Relaxed crystal structures

Zr36Co (P-6m2), no spin, relaxed in r2SCAN:
{"group": "P-6m2", "cell": {"a": 9.858, "c": 10.226}, "sites": [["Co", "1a", 0, 0, 0], ["Zr", "3j", 0.1319, 0.8681, 0], ["Zr", "3j", 0.4429, 0.5571, 0], ["Zr", "3j", 0.7739, 0.2261, 0], ["Zr", "3k", 0.1089, 0.8911, 0.5], ["Zr", "3k", 0.4459, 0.5541, 0.5], ["Zr", "3k", 0.7797, 0.2203, 0.5], ["Zr", "6n", 0.8895, 0.1105, 0.2442], ["Zr", "6n", 0.5558, 0.4442, 0.2505], ["Zr", "6n", 0.2243, 0.7757, 0.258]]}

Zr3O (R32), relaxed in LDA:
{"group": "R32", "cell": {"a": 5.544, "c": 30.638}, "sites": [["Zr", "9d", 0.3398, 0, 0], ["Zr", "9e", 0.342, 0, 0.5], ["Zr", "18f", 0.0013, 0.6599, 0.0837], ["O", "6c", 0, 0, 0.2085], ["O", "6c", 0, 0, 0.3748]]}
